Relaxed point defects in Cu4Si5O12 (P-421c)

Each is one defect in a periodic cell, named by the atoms that it adds and removes. Nearby atoms may have rearranged, and its site needn't be the most stable one. Unless it was free, the lattice is the bulk crystal's, which may come from another functional.

One Cu vacancy (Cu15O48Si20, charge -1), relaxed in r2SCAN:
83
Lattice="0 10.2942 -6.2695 10.2942 0 -6.2695 -10.2942 0 -6.2695" pbc="T T T"
O -0.348 6.847 -16.486
Si -0.136 8.446 -16.423
O -1.507 9.203 -15.961
O 1.06 8.846 -15.395
Cu -0.905 6.075 -14.877
O 3.432 10.004 -14.887
Si 1.827 10.21 -14.922
O -1.327 10.149 -13.504
O -1.58 5.47 -13.283
Cu -6.039 9.381 -13.318
Cu 4.249 9.405 -13.332
O 1.547 4.892 -13.18
Si 3.147 5.001 -13.165
Si -3.156 5.305 -13.186
O -3.92 6.616 -12.555
O -3.609 4.028 -12.261
O -6.555 6.261 -12.335
O 3.63 6.285 -12.279
Si 5.024 6.989 -11.833
O 4.878 8.598 -11.783
O -0.138 1.364 -11.7
Cu 0.392 5.561 -11.734
Si -5.242 7.007 -11.718
O -5.453 8.611 -11.734
O 0.132 8.957 -11.687
O -10.024 8.999 -11.621
O -5.466 3.855 -10.387
O 5.439 6.428 -10.371
O -0.287 6.718 -10.294
Cu -4.263 0.937 -10.226
Si 0.133 1.966 -10.205
O 0.34 3.54 -10.201
O 5.056 3.791 -10.192
O -5.113 6.497 -10.18
Si -0.109 8.311 -10.217
Cu -6.063 9.404 -10.175
Cu 4.283 9.373 -10.212
O 1.436 1.132 -9.638
O -1.431 9.055 -9.588
Si -5.262 5.099 -9.375
Si 5.2 5.179 -9.369
O -1.149 1.503 -9.285
O 1.164 8.749 -9.283
Si -1.875 0.167 -8.728
O -3.482 0.35 -8.651
Cu -0.903 5.961 -8.698
Si 1.875 10.103 -8.729
Cu 0.935 4.235 -8.615
O -3.886 4.842 -8.558
O 3.815 5.442 -8.564
O 3.481 9.934 -8.642
Cu -9.477 4.24 -8.503
O 6.462 5.064 -8.388
O -6.546 5.192 -8.404
O 1.318 0.243 -7.146
Cu -4.255 0.908 -7.056
Cu 6.077 0.886 -7.086
Si 3.318 5.056 -7.066
Si -3.34 5.226 -7.08
O -1.74 5.433 -7.098
O -1.328 10.035 -7.127
O 1.72 4.834 -7.027
O 4.122 3.704 -6.638
O -4.104 6.593 -6.622
Si -10.268 0.008 -6.277
Si -0.032 0.008 -6.285
O -6.405 3.674 -6.293
O -3.766 4.031 -6.067
Si 5.29 3.312 -5.578
O -4.854 1.678 -5.473
O 5.45 1.702 -5.54
Si -5.078 3.28 -5.453
Cu -0.938 6.035 -5.522
O -0.254 1.321 -5.366
Cu 0.933 4.253 -5.438
Cu -4.234 0.874 -3.918
Si 0.141 1.827 -3.876
O 0.343 3.428 -3.865
O 1.508 1.051 -3.441
O -1.056 1.37 -2.877
Si -1.825 0.021 -2.375
O -3.427 0.24 -2.372
O 1.309 0.14 -0.981

One Si vacancy (Cu16O48Si19, charge -4), loosely relaxed in r2SCAN:
83
Lattice="0 10.2942 -6.2695 10.2942 0 -6.2695 -10.2942 0 -6.2695" pbc="T T T"
O -0.252 9.021 -17.767
O -0.18 6.804 -16.42
Si -0.238 8.434 -16.268
O -1.604 8.751 -15.448
O 1.048 8.949 -15.437
O 3.403 10.065 -14.927
Cu -0.732 6.047 -14.799
Si -2.249 10.117 -14.773
O -3.752 9.812 -14.275
Cu 4.175 9.499 -13.359
O 1.713 4.964 -13.348
Si 3.27 5.157 -13.279
Cu -6.011 9.309 -13.346
Si -3.107 5.381 -13.238
O -1.518 5.461 -13.219
O -3.858 6.723 -12.69
O -3.63 4.136 -12.332
O 3.684 6.427 -12.326
O -0.564 1.356 -12.229
O -6.43 6.226 -12.175
O 0.289 8.993 -11.95
Si 5.062 7.134 -11.849
O 4.915 8.741 -11.812
Si -5.1 7.048 -11.707
O -5.41 8.62 -11.692
Cu -0.597 4.861 -11.574
Cu -0.099 2.531 -10.851
Cu -3.321 1.292 -10.765
Si -0.16 8.444 -10.473
O -5.329 3.888 -10.356
O 5.436 6.596 -10.358
O -0.452 6.902 -10.422
O 5.015 3.983 -10.208
O -4.738 6.494 -10.226
Cu -6.111 9.448 -10.196
Cu 4.272 9.434 -10.206
O -1.497 9.332 -10.082
O 1.508 1.174 -10.003
O -0.2 4.105 -9.883
O -2.07 1.033 -9.52
O 1.052 8.892 -9.458
Si -5.062 5.154 -9.378
Si 5.26 5.337 -9.362
Si 1.79 0.127 -8.889
Cu -0.912 6.066 -8.807
Cu -9.328 4.259 -8.576
O 3.408 9.857 -8.634
Si 1.802 10.051 -8.613
Cu 0.881 4.378 -8.497
O 6.601 5.159 -8.484
O -6.374 5.433 -8.493
O -3.784 4.838 -8.446
O 3.962 5.588 -8.43
O -1.251 9.664 -7.499
O 1.306 0.499 -7.348
O -1.34 0.144 -7.166
Cu 6.125 0.878 -7.131
O -1.646 5.608 -7.071
O 1.299 10.033 -7.083
O 1.808 4.925 -6.957
Si 3.395 5.104 -6.983
Si -3.22 5.335 -7.006
Cu -4.261 0.732 -6.747
O 4.131 3.706 -6.593
O -4.041 6.69 -6.591
Si 0.062 0.14 -6.401
O -6.178 3.874 -6.432
Si -0.178 10.198 -6.35
O -3.597 4.18 -5.918
O 5.544 1.746 -5.595
Si 5.343 3.341 -5.574
Cu -0.804 6.121 -5.493
O -4.82 1.857 -5.398
Si -4.98 3.448 -5.443
Cu 0.967 4.273 -5.425
O 0.005 1.304 -5.269
Cu -4.274 0.919 -3.902
O 0.34 3.464 -3.863
Si 0.151 1.863 -3.77
O 1.446 1.189 -3.051
O -1.177 1.47 -2.914
Si -1.849 0.012 -2.57
O -3.456 0.178 -2.422

One Si vacancy (Cu16O48Si19, charge -3, atomic moments summing to 1 μB), relaxed in r2SCAN:
83
Lattice="0 10.2942 -6.2695 10.2942 0 -6.2695 -10.2942 0 -6.2695" pbc="T T T"
O -0.26 8.979 -17.786
O -0.193 6.795 -16.379
Si -0.273 8.427 -16.273
O -1.653 8.776 -15.497
O 1.006 8.993 -15.463
O 3.361 10.124 -14.974
Si -2.248 10.175 -14.843
Cu -0.708 6.031 -14.75
O -3.783 9.963 -14.406
Cu -5.997 9.32 -13.362
Cu 4.146 9.521 -13.414
O 1.706 4.9 -13.313
Si 3.266 5.126 -13.255
Si -3.099 5.398 -13.215
O -1.502 5.462 -13.158
O -3.837 6.733 -12.636
O -3.615 4.131 -12.334
O 3.667 6.407 -12.312
O -0.482 1.322 -12.232
O -6.424 6.246 -12.155
O 0.209 8.948 -11.96
Si 5.037 7.143 -11.852
O 4.872 8.75 -11.87
Si -5.099 7.073 -11.68
O -5.4 8.648 -11.697
Cu -0.502 4.952 -11.526
Cu -3.291 1.324 -10.779
Cu 0.085 2.387 -10.813
Si -0.21 8.392 -10.484
O -0.511 6.831 -10.442
O -5.307 3.912 -10.349
O 5.415 6.637 -10.348
Cu 4.25 9.428 -10.252
O 5.052 4.012 -10.19
O -4.764 6.534 -10.187
Cu -6.12 9.476 -10.21
O 0.175 4.05 -10.069
O -1.543 9.258 -10.055
O 1.424 1.262 -9.909
O -1.969 1.086 -9.588
O 1.016 8.798 -9.475
Si -5.067 5.173 -9.36
Si 5.274 5.373 -9.349
Si 1.744 0.146 -8.861
Cu -0.94 6.147 -8.755
Si -1.889 10.271 -8.838
O 3.388 9.786 -8.663
Cu -9.316 4.202 -8.56
Si 1.786 9.968 -8.648
Cu 0.95 4.5 -8.53
O 6.627 5.222 -8.471
O -6.385 5.406 -8.471
O -3.767 4.87 -8.448
O 3.972 5.595 -8.41
O -1.284 9.645 -7.49
O 1.291 0.462 -7.308
O -1.359 0.136 -7.211
Cu 6.113 0.883 -7.113
O -1.643 5.641 -7.062
O 1.288 9.952 -7.113
Si 3.402 5.126 -6.96
Si -3.223 5.358 -6.997
O 1.805 4.955 -6.933
Cu -4.277 0.803 -6.8
O 4.124 3.72 -6.571
O -4.051 6.702 -6.58
Si 0.012 0.11 -6.399
O -6.169 3.856 -6.403
Si -0.176 10.14 -6.377
O -3.576 4.193 -5.918
O 5.547 1.758 -5.578
Si 5.347 3.355 -5.564
Cu -0.805 6.114 -5.464
O -4.784 1.869 -5.38
Si -4.953 3.461 -5.422
Cu 0.97 4.271 -5.4
O -0.063 1.274 -5.275
Cu -4.271 0.929 -3.884
O 0.351 3.417 -3.853
Si 0.124 1.819 -3.775
O 1.408 1.099 -3.084
O -1.205 1.426 -2.918
O -3.492 0.152 -2.404

One interstitial O atom (Cu16O49Si20, charge -2), loosely relaxed in r2SCAN:
85
Lattice="0 10.2942 -6.2695 10.2942 0 -6.2695 -10.2942 0 -6.2695" pbc="T T T"
O -0.239 6.833 -16.487
Si -0.039 8.436 -16.457
O -1.358 9.156 -15.819
O 1.259 8.792 -15.542
Si 1.915 10.167 -14.963
Cu -0.893 6.043 -14.942
O 3.527 10.084 -14.934
O 1.656 4.776 -13.386
O -1.761 5.539 -13.372
Cu -6.114 9.495 -13.394
O -1.28 10.21 -13.402
Si 3.244 5.033 -13.349
Si -3.351 5.304 -13.335
Cu 4.284 9.48 -13.347
O -4.14 6.655 -12.878
O 6.2 6.637 -12.697
O -3.714 4.114 -12.293
O 3.612 6.239 -12.32
Si -5.361 7.047 -11.878
Cu 0.868 4.238 -11.793
Cu -0.902 6.111 -11.825
Si 4.929 7.03 -11.767
O -5.558 8.64 -11.846
O 4.729 8.624 -11.75
O -0.177 1.356 -11.691
O -10.105 9.02 -11.658
O 0.143 9.133 -11.555
O 4.872 3.874 -10.413
O -4.987 6.501 -10.397
O -5.351 3.851 -10.272
O 5.204 6.508 -10.251
O -0.217 6.83 -10.273
Cu -5.95 9.546 -10.252
Cu -4.196 0.88 -10.176
Si 0.112 1.861 -10.197
O 0.301 3.47 -10.202
Cu 4.183 9.495 -10.202
Si -0.037 8.449 -10.097
O 1.446 1.117 -9.633
Si 5.041 5.13 -9.42
Si -5.181 5.222 -9.436
O 1.343 8.718 -9.262
O -1.279 9.012 -9.257
O -1.147 1.486 -9.235
Cu -0.889 6.117 -8.681
Si 1.81 10.202 -8.733
O 3.446 10.206 -8.661
Si -1.806 0.121 -8.634
O -3.42 0.23 -8.629
Cu -9.559 4.103 -8.604
Cu 0.815 4.217 -8.583
O -6.511 5.453 -8.552
O 6.374 4.903 -8.532
O -3.861 5.08 -8.523
O 3.714 5.235 -8.504
O 1.369 0.085 -7.202
Cu -4.194 0.888 -7.083
O -1.712 5.572 -7.099
O -1.533 10.045 -7.05
Cu 6.163 0.907 -7.016
O 1.608 4.698 -6.971
Si 3.193 4.961 -6.987
Si -3.3 5.348 -7.024
O -6.225 3.699 -6.633
O 4.009 3.659 -6.447
Si 0.059 0.157 -6.229
O -3.662 4.064 -6.096
O 3.589 6.256 -6.085
O 0.114 1.61 -5.561
O -4.811 1.717 -5.55
Si -5.021 3.306 -5.609
O 5.531 1.716 -5.456
Si 5.27 3.301 -5.494
Cu -0.832 6.041 -5.522
Cu 0.725 4.022 -5.443
O -1.671 0.879 -4.104
Cu -4.061 0.963 -3.995
O -0.039 3.411 -3.851
Si -0.236 1.748 -3.834
O 1.288 1.009 -3.503
Si -1.772 0.261 -2.441
O -3.436 0.358 -2.345
O -0.714 1.555 -2.161
O 1.267 0.09 -0.949
Si -0.116 0.02 -0.089

One interstitial O atom (Cu16O49Si20, charge -1, atomic moments summing to 1 μB), loosely relaxed in r2SCAN:
85
Lattice="0 10.2942 -6.2695 10.2942 0 -6.2695 -10.2942 0 -6.2695" pbc="T T T"
O 0.174 9.015 -17.905
O -0.183 6.817 -16.484
Si -0.016 8.428 -16.43
O -1.348 9.103 -15.775
O 1.287 8.821 -15.535
Si 1.925 10.206 -14.956
Cu -0.882 6.054 -14.944
O 3.55 10.118 -14.931
O 1.664 4.743 -13.396
Si 3.253 5.004 -13.35
O -1.758 5.554 -13.387
Cu -6.12 9.516 -13.385
O -1.294 10.243 -13.409
Si -3.348 5.311 -13.339
Cu 4.266 9.469 -13.339
O 8.734 10.073 -13.273
O -4.142 6.658 -12.868
O 6.211 6.661 -12.7
O -3.699 4.107 -12.309
O 3.617 6.228 -12.34
Si -5.362 7.047 -11.869
Cu 0.856 4.244 -11.799
Cu -0.912 6.115 -11.831
Si 4.926 7.02 -11.773
O -5.556 8.651 -11.828
O -0.126 1.369 -11.708
O 4.705 8.616 -11.748
O 0.115 9.151 -11.569
O 4.889 3.828 -10.382
O -4.992 6.508 -10.384
O -5.315 3.843 -10.272
O 5.199 6.481 -10.267
O -0.261 6.85 -10.274
Cu -4.191 0.873 -10.209
Si 0.124 1.875 -10.207
O 0.287 3.486 -10.201
Cu -5.954 9.547 -10.244
Cu 4.178 9.491 -10.191
Si -0.019 8.455 -10.112
O 1.469 1.152 -9.63
Si 5.038 5.115 -9.417
Si -5.164 5.214 -9.431
O -1.141 1.451 -9.28
O 1.388 8.697 -9.318
O -1.217 9.071 -9.237
Si 1.796 10.188 -8.755
Si -1.809 0.106 -8.651
O -3.423 0.22 -8.659
Cu -0.895 6.12 -8.676
O 3.43 10.228 -8.659
Cu -9.566 4.101 -8.613
Cu 0.816 4.229 -8.584
O -6.504 5.413 -8.555
O 6.378 4.91 -8.534
O -3.844 5.084 -8.513
O 3.71 5.233 -8.502
O 1.373 0.13 -7.194
Cu -4.18 0.888 -7.108
O -1.7 5.578 -7.079
Cu 6.142 0.88 -7.025
O 1.605 4.686 -6.959
Si 3.193 4.966 -6.983
Si -3.295 5.361 -7.014
O -6.216 3.674 -6.609
O 4.012 3.67 -6.437
Si 10.176 0.009 -6.334
Si 0.046 0.173 -6.242
O -3.657 4.088 -6.071
O 3.581 6.269 -6.083
Si -5.002 3.301 -5.593
O 0.037 1.621 -5.543
O -4.735 1.71 -5.544
O 5.532 1.715 -5.482
Si 5.284 3.306 -5.5
Cu 0.674 3.991 -5.465
Cu -0.815 6.059 -5.52
Cu -3.855 0.915 -4.058
O -1.796 0.917 -4.093
O -0.079 3.424 -3.853
Si -0.298 1.763 -3.827
O 1.209 0.988 -3.504
Si -1.778 0.252 -2.382
O -3.455 0.286 -2.337
O -0.778 1.582 -2.171
O 1.22 0.04 -0.983

One interstitial Cu atom (Cu17O48Si20, charge +1), relaxed in r2SCAN:
85
Lattice="0 10.2942 -6.2695 10.2942 0 -6.2695 -10.2942 0 -6.2695" pbc="T T T"
O 0.072 8.999 -17.922
Si -0.229 8.443 -16.421
O -1.534 9.229 -15.841
O 1.058 8.808 -15.496
O 3.466 9.868 -14.981
Si 1.869 10.125 -14.993
Cu -0.96 6.048 -14.871
Cu -5.982 9.249 -13.442
Cu 4.32 9.329 -13.408
O -1.278 10.121 -13.354
O 1.628 5.025 -13.305
Si -3.253 5.172 -13.284
Si 3.234 5.153 -13.286
O -1.653 5.376 -13.278
O -4.003 6.541 -12.808
Si 0.019 0.053 -12.521
O -3.696 3.97 -12.285
O 3.698 6.316 -12.258
O -6.565 6.203 -12.214
Si -5.184 6.944 -11.782
Si 5.106 6.999 -11.798
O -5.361 8.556 -11.831
O 4.98 8.612 -11.817
Cu 0.89 4.336 -11.737
Cu -0.949 6.078 -11.701
O -0.227 1.372 -11.636
O 0.345 9.023 -11.577
O -5.48 3.855 -10.346
O 4.854 3.875 -10.294
O -4.826 6.457 -10.279
O 5.456 6.485 -10.299
Cu -6.091 9.329 -10.316
Cu 4.271 9.396 -10.28
O 0.367 3.476 -10.177
O 9.823 6.853 -10.204
Cu -4.248 0.949 -10.11
Si 0.152 1.883 -10.138
O -0.404 6.911 -10.127
Si -0.159 8.503 -10.121
O -1.519 9.328 -9.765
O 1.524 1.073 -9.733
Si -5.164 5.13 -9.406
Si 5.189 5.18 -9.385
O -1.032 1.482 -9.109
O 0.971 8.896 -9.004
O 3.443 9.9 -8.691
Si -1.842 0.173 -8.566
O 6.826 0.42 -8.632
Cu 0.931 4.301 -8.625
Cu -9.386 4.361 -8.61
Cu -0.966 6.029 -8.584
Si 1.857 10.184 -8.587
O -3.437 0.453 -8.505
O -3.87 4.766 -8.511
O 6.511 4.846 -8.517
O -6.463 5.449 -8.493
O 3.9 5.477 -8.464
O -1.149 10.236 -7.34
O 1.37 0.193 -7.233
O 1.71 4.934 -7.078
O -8.757 0.223 -6.965
Cu -4.396 0.932 -6.989
Cu 6.039 0.911 -7.027
Si 3.315 5.049 -7.014
Si -3.308 5.09 -7.028
O -1.704 5.254 -7.049
O 4.03 3.645 -6.581
O -6.395 3.738 -6.509
O -4.02 6.467 -6.521
Si 0.098 0.024 -6.25
O -3.766 3.848 -6.054
Cu -7.045 0.81 -5.935
Si -5.198 3.313 -5.51
Si 5.212 3.256 -5.531
Cu 0.961 4.334 -5.496
Cu -0.973 5.968 -5.49
O -0.012 1.376 -5.378
O -5.263 1.656 -5.445
O 5.408 1.652 -5.441
Cu -4.421 0.943 -3.879
Si 0.149 1.958 -3.879
O 0.41 3.543 -3.92
O 1.403 1.182 -3.164
O -1.211 1.637 -3.056
Si -1.866 0.262 -2.493

One interstitial Si atom (Cu16O48Si21, charge +2), loosely relaxed in r2SCAN:
85
Lattice="0 10.2942 -6.2695 10.2942 0 -6.2695 -10.2942 0 -6.2695" pbc="T T T"
O -0.343 6.831 -16.466
Si -0.094 8.441 -16.419
O -1.437 9.211 -15.922
O 1.13 8.783 -15.416
Cu -0.903 6.04 -14.882
O 3.473 9.987 -14.882
Si 1.875 10.151 -14.919
O -1.335 10.017 -13.407
O 1.679 4.806 -13.292
Si 3.275 5.063 -13.283
Si -3.284 5.245 -13.269
O -1.675 5.419 -13.319
Cu -6.043 9.403 -13.309
Cu 4.254 9.404 -13.309
O -4.01 6.623 -12.79
O 6.26 6.642 -12.762
Si -0.002 10.268 -12.529
O -6.584 6.288 -12.279
O 3.674 6.274 -12.277
O -3.693 4.051 -12.247
Cu -0.892 6.039 -11.759
Si -5.212 7.043 -11.787
Si 5.012 7.042 -11.753
O -5.403 8.639 -11.751
Cu 0.896 4.228 -11.719
O 4.846 8.635 -11.725
O -0.292 1.303 -11.597
O -10.05 8.96 -11.645
O 0.26 8.984 -11.589
O -5.454 3.844 -10.311
O 4.874 3.829 -10.298
O -4.886 6.477 -10.301
O 5.402 6.456 -10.298
Cu -4.254 0.891 -10.184
O -0.293 6.815 -10.176
Cu -6.035 9.402 -10.184
Cu 4.237 9.416 -10.156
Si 0.107 1.818 -10.125
O 0.34 3.437 -10.135
Si -0.098 8.432 -10.113
O 1.466 1.069 -9.658
O -1.476 9.145 -9.622
Si 5.137 5.144 -9.396
Si -5.211 5.166 -9.428
O -1.091 1.48 -9.071
O 1.1 8.8 -9.084
Cu -0.958 6.004 -8.678
Si -1.866 0.094 -8.623
O -3.463 0.296 -8.615
Cu -9.401 4.239 -8.605
Cu 0.922 4.228 -8.578
O 3.452 10.012 -8.588
Si 1.852 10.179 -8.622
O -3.888 4.898 -8.497
O 6.436 4.888 -8.475
O -6.511 5.433 -8.509
O 3.786 5.391 -8.524
O 1.297 0.229 -7.179
O -9.01 0.288 -7.159
O -1.341 10.038 -7.152
Cu -4.255 0.893 -7.052
O -1.744 5.342 -7.068
Cu 6.04 0.894 -7.043
Si -0.849 3.743 -7.017
O 1.701 4.904 -7.015
Si 3.334 5.081 -7.007
Si -3.454 5.246 -7.003
O -6.204 3.727 -6.555
O 4.028 3.699 -6.522
Si 10.271 0 -6.258
O -3.668 4.029 -5.973
O -4.864 1.676 -5.486
O 5.429 1.684 -5.477
Si -5.068 3.266 -5.497
Si 5.242 3.281 -5.512
Cu 0.901 4.243 -5.459
Cu -0.947 6.04 -5.465
O -0.241 1.335 -5.388
Cu -4.255 0.892 -3.913
Si 0.101 1.816 -3.87
O 0.325 3.435 -3.911
O 1.455 1.065 -3.403
O -1.122 1.439 -2.886
Si -1.885 0.084 -2.37
O -3.482 0.281 -2.344

One interstitial Si atom (Cu16O48Si21, charge +1, atomic moments summing to 0.7 μB), loosely relaxed in r2SCAN:
85
Lattice="0 10.2942 -6.2695 10.2942 0 -6.2695 -10.2942 0 -6.2695" pbc="T T T"
O -0.318 6.798 -16.43
Si -0.107 8.403 -16.398
O -1.464 9.152 -15.898
O 1.118 8.775 -15.403
Cu -0.889 6.002 -14.863
O 3.47 9.976 -14.882
Si 1.87 10.144 -14.931
O -1.319 10.027 -13.409
O 1.644 4.911 -13.276
Si 3.244 5.103 -13.27
Si -3.282 5.237 -13.273
O -1.674 5.377 -13.313
Cu -6.003 9.402 -13.27
Cu 4.248 9.43 -13.296
O -3.99 6.625 -12.79
O 6.186 6.712 -12.834
Si 0.015 10.271 -12.53
O -6.568 6.294 -12.288
O 3.65 6.306 -12.256
O -3.703 4.055 -12.244
Cu -0.89 6.031 -11.77
Si -5.199 7.036 -11.789
Si 4.997 7.074 -11.763
Cu 0.896 4.229 -11.73
O -5.353 8.636 -11.724
O 4.828 8.668 -11.707
O -0.292 1.269 -11.629
O -10.075 8.923 -11.627
O 0.286 8.972 -11.608
O -5.497 3.851 -10.329
O 4.856 3.854 -10.293
O -4.893 6.471 -10.301
O 5.432 6.472 -10.325
Cu -4.25 0.904 -10.184
Si 0.116 1.801 -10.158
O 0.361 3.402 -10.172
O -0.283 6.807 -10.202
Cu -6.011 9.396 -10.169
Si -0.085 8.415 -10.136
Cu 4.252 9.42 -10.123
O 1.474 1.039 -9.693
O -1.46 9.145 -9.65
Si -5.239 5.163 -9.43
Si 5.147 5.173 -9.404
O -1.082 1.427 -9.127
O 1.113 8.75 -9.093
Cu -0.968 6.034 -8.686
Si -1.859 0.077 -8.632
O -3.457 0.3 -8.615
Cu -9.373 4.206 -8.553
Si 1.866 10.117 -8.609
Cu 0.817 4.196 -8.532
O -3.927 4.887 -8.506
O 6.446 4.895 -8.486
O -6.527 5.451 -8.499
O 3.819 5.457 -8.525
O 3.466 9.961 -8.545
O -9.008 0.213 -7.15
O 1.314 0.232 -7.185
O -1.346 9.99 -7.164
Cu -4.24 0.938 -7.059
Cu 6.045 0.906 -7.054
O -1.821 5.484 -7.084
O 1.718 4.912 -7.036
Si 3.326 5.095 -7.029
Si -3.477 5.318 -7.033
Si -0.909 3.823 -6.938
O 4.042 3.708 -6.566
O -6.277 3.743 -6.531
Si -0.033 10.245 -6.259
O -3.737 4.123 -5.98
O -4.851 1.726 -5.494
O 5.427 1.693 -5.483
Si -5.096 3.313 -5.505
Si 5.223 3.291 -5.526
Cu 0.879 4.243 -5.476
O -0.211 1.31 -5.359
Cu -0.942 5.95 -5.411
Cu -4.249 0.922 -3.924
O 0.445 3.385 -3.857
Si 0.159 1.795 -3.849
O 1.493 0.994 -3.397
O -1.073 1.419 -2.864
Si -1.865 0.073 -2.384
O -3.462 0.301 -2.36

O in place of one Cu atom (Cu15O49Si20, charge +1), loosely relaxed in r2SCAN:
84
Lattice="0 10.2942 -6.2695 10.2942 0 -6.2695 -10.2942 0 -6.2695" pbc="T T T"
O -0.293 6.802 -16.501
Si -0.156 8.416 -16.446
O -1.542 9.093 -15.906
O 1.078 8.829 -15.475
Cu -0.867 6.034 -14.912
O 3.425 9.983 -14.87
Si 1.819 10.174 -14.932
O 1.562 5.086 -13.41
O -1.404 10.016 -13.438
O -1.544 5.574 -13.262
Cu -6.089 9.397 -13.302
Cu 4.251 9.416 -13.313
Si 3.164 5.138 -13.241
Si -3.153 5.376 -13.212
O -3.907 6.713 -12.66
Si -0.071 10.241 -12.552
O -6.521 6.327 -12.302
O 3.639 6.39 -12.302
O -3.561 4.126 -12.246
Cu -0.093 5.373 -11.896
Si 5.046 7.045 -11.817
O 4.919 8.665 -11.757
O -0.236 1.349 -11.662
Si -5.189 7.077 -11.74
O -5.423 8.682 -11.728
O 0.146 8.919 -11.657
O -10.147 8.988 -11.656
O 0.909 3.992 -11.129
O -5.39 3.898 -10.353
O 5.438 6.482 -10.35
O -0.382 6.687 -10.297
Cu -4.256 0.945 -10.208
Si 0.069 1.801 -10.151
O 5.029 3.84 -10.212
O -4.955 6.55 -10.23
Si -0.173 8.292 -10.197
Cu -6.056 9.417 -10.159
Cu 4.26 9.394 -10.186
O 0.121 3.457 -9.939
O 1.454 1.125 -9.652
O -1.504 9.052 -9.603
Si -5.17 5.179 -9.391
Si 5.227 5.211 -9.372
O -1.156 1.376 -9.187
O 1.072 8.694 -9.211
Si -1.933 0.039 -8.66
Cu -9.331 4.266 -8.671
Cu -0.967 6.027 -8.671
Si 1.795 10.068 -8.711
O -3.532 0.299 -8.626
O -3.81 4.915 -8.555
O 3.405 9.892 -8.624
O 3.871 5.475 -8.523
Cu 0.862 4.27 -8.446
O 6.54 5.072 -8.43
O -6.46 5.345 -8.448
O 1.25 0.186 -7.184
O -1.426 10.089 -7.155
Cu 6.055 0.948 -7.109
Cu -4.324 0.953 -7.07
Si -3.327 5.255 -7.051
O -1.713 5.427 -7.073
O 1.768 4.899 -6.977
Si 3.376 5.111 -7.027
O 4.164 3.753 -6.591
O -4.058 6.632 -6.577
Si 10.225 0.01 -6.299
O -6.431 3.791 -6.35
O -3.78 4.047 -6.074
O -4.95 1.731 -5.505
O 5.549 1.763 -5.524
Si -5.135 3.348 -5.484
Si 5.35 3.372 -5.549
Cu -0.912 6.029 -5.522
O -0.285 1.296 -5.415
Cu 0.968 4.248 -5.438
Cu -4.293 0.946 -3.958
Si 0.099 1.787 -3.921
O 0.343 3.391 -3.916
O 1.442 0.985 -3.466
O -1.126 1.38 -2.937
Si -1.9 0.041 -2.418
O -3.506 0.285 -2.418
O 1.225 0.171 -0.977

O in place of one Cu atom (Cu15O49Si20, charge -1, atomic moments summing to 1.9 μB), loosely relaxed in r2SCAN:
84
Lattice="0 10.2942 -6.2695 10.2942 0 -6.2695 -10.2942 0 -6.2695" pbc="T T T"
O 0.016 9.148 -17.806
Si -0.197 8.422 -16.381
O -1.568 8.974 -15.695
O 1.08 8.748 -15.43
O 3.452 9.936 -14.954
Si 1.839 10.144 -15.008
Cu -0.884 5.998 -14.913
Cu 4.22 9.401 -13.361
O 1.549 4.863 -13.257
O -1.53 5.329 -13.276
Cu -6.015 9.401 -13.339
Si 3.148 5.018 -13.186
Si -3.142 5.26 -13.199
O -3.83 6.603 -12.573
Si 0.026 0.195 -12.461
O -6.487 6.308 -12.426
O -3.653 4.003 -12.292
O 3.591 6.279 -12.25
Cu -0.089 4.679 -12.038
Si 4.994 7.009 -11.852
Si -5.178 7.026 -11.774
O -5.348 8.632 -11.79
O 4.815 8.611 -11.786
O 0.048 1.604 -11.711
O 0.022 9.031 -11.75
O 0.259 3.716 -10.478
O -5.511 3.893 -10.407
O 5.488 6.442 -10.415
O 9.943 6.809 -10.253
Cu -4.319 0.929 -10.229
O 5.106 3.801 -10.227
O -5.091 6.518 -10.234
O -0.359 6.873 -10.237
Si -0.142 8.454 -10.238
Cu -6.015 9.403 -10.24
Cu 4.245 9.394 -10.202
Si 0.154 2.041 -10.028
O 1.457 0.959 -9.826
O -1.327 1.284 -9.704
O -1.389 9.28 -9.554
Si -5.268 5.138 -9.406
Si 5.259 5.192 -9.415
O 1.194 8.879 -9.384
Si -1.931 0.132 -8.773
Cu 0.78 4.37 -8.771
O -3.549 0.291 -8.668
Cu -0.982 6.168 -8.691
Si 1.866 10.172 -8.672
Cu -9.348 4.297 -8.646
O -3.889 4.865 -8.603
O 3.868 5.448 -8.629
O 3.478 9.996 -8.628
O 0.308 2.633 -8.417
O 6.53 5.082 -8.428
O -6.535 5.265 -8.413
O -1.33 0.121 -7.267
O 1.361 0.159 -7.216
O 1.716 4.975 -7.176
Cu -4.266 0.923 -7.087
Cu 6.025 0.923 -7.073
Si 3.324 5.109 -7.139
Si -3.362 5.265 -7.122
O -1.768 5.508 -7.14
O 4.067 3.736 -6.658
O -4.164 6.616 -6.676
Si -0.002 0.101 -6.352
O -6.39 3.695 -6.327
O -3.756 4.062 -6.11
Si 5.222 3.32 -5.592
Cu 0.963 4.328 -5.593
Cu -0.956 6.045 -5.557
O -4.848 1.697 -5.507
O 5.361 1.713 -5.527
Si -5.057 3.296 -5.494
O -0.079 1.387 -5.382
O 0.435 3.539 -3.986
Cu -4.238 0.915 -3.935
Si 0.185 1.942 -3.898
O 1.492 1.207 -3.264
O -1.104 1.604 -2.964
Si -1.809 0.251 -2.369
O -3.424 0.392 -2.362
O 1.327 0.05 -0.893
O -1.316 0.06 -0.846
